Relaxed crystal structures

Pd4Zn3 (R-3), relaxed in r2SCAN:
{"group": "R-3", "cell": {"a": 11.364, "c": 5.308}, "sites": [["Pd", "3a", 0, 0, 0], ["Pd", "3b", 0, 0, 0.5], ["Pd", "18f", 0.0498, 0.2474, 0.173], ["Zn", "18f", 0.0475, 0.2316, 0.6801]]}

Cs2Pt4Zn3 (Ibam), relaxed in r2SCAN:
{"group": "Ibam", "cell": {"a": 6.402, "b": 13.195, "c": 10.244}, "sites": [["Cs", "8j", 0.2053, 0.1024, 0], ["Zn", "4b", 0.5, 0, 0.25], ["Zn", "8g", 0, 0.2271, 0.25], ["Pt", "16k", 0.1973, 0.3584, 0.1266]]}

Cs2Zn3Sn2 (R-3m), relaxed in r2SCAN:
{"group": "R-3m", "cell": {"a": 6.679, "c": 24.843}, "sites": [["Cs", "6c", 0, 0, 0.1008], ["Zn", "9e", 0.5, 0, 0], ["Sn", "6c", 0, 0, 0.2634]]}

CsZnBi (Cmcm), relaxed in r2SCAN:
{"group": "Cmcm", "cell": {"a": 8.014, "b": 9.277, "c": 7.344}, "sites": [["Cs", "4c", 0, 0.6358, 0.25], ["Zn", "4a", 0, 0, 0], ["Bi", "4c", 0, 0.197, 0.25]]}

Cs2ZnPb (Cmcm), relaxed in r2SCAN:
{"group": "Cmcm", "cell": {"a": 12.176, "b": 8.304, "c": 7.167}, "sites": [["Cs", "8g", 0.1646, 0.6645, 0.25], ["Zn", "4a", 0, 0, 0], ["Pb", "4c", 0, 0.2352, 0.25]]}

CsRbZnSn (Ama2), relaxed in r2SCAN:
{"group": "Ama2", "cell": {"a": 6.93, "b": 8.267, "c": 11.735}, "sites": [["Cs", "4b", 0.25, 0.6597, 0.172], ["Rb", "4b", 0.25, 0.6568, 0.8418], ["Zn", "4a", 0, 0, 0.0004], ["Sn", "4b", 0.25, 0.2315, 0.0104]]}

Cs2ZnSn (P3121), relaxed in r2SCAN:
{"group": "P3_121", "cell": {"a": 9.287, "c": 7.247}, "sites": [["Cs", "6c", 0.4328, 0.2566, 0.8147], ["Zn", "3b", 0.9141, 0, "5/6"], ["Sn", "3a", 0.2806, 0, "1/3"]]}

Cs2ZnSn (I41/amd), relaxed in r2SCAN:
{"group": "I4_1/amd", "origin": 2, "cell": {"a": 6.747, "c": 31.322}, "sites": [["Cs", "4a", 0, 0.75, 0.125], ["Cs", "4b", 0, 0.25, 0.375], ["Cs", "8e", 0, 0.25, 0.5389], ["Zn", "8c", 0, 0, 0], ["Sn", "8e", 0, 0.25, 0.0617]]}
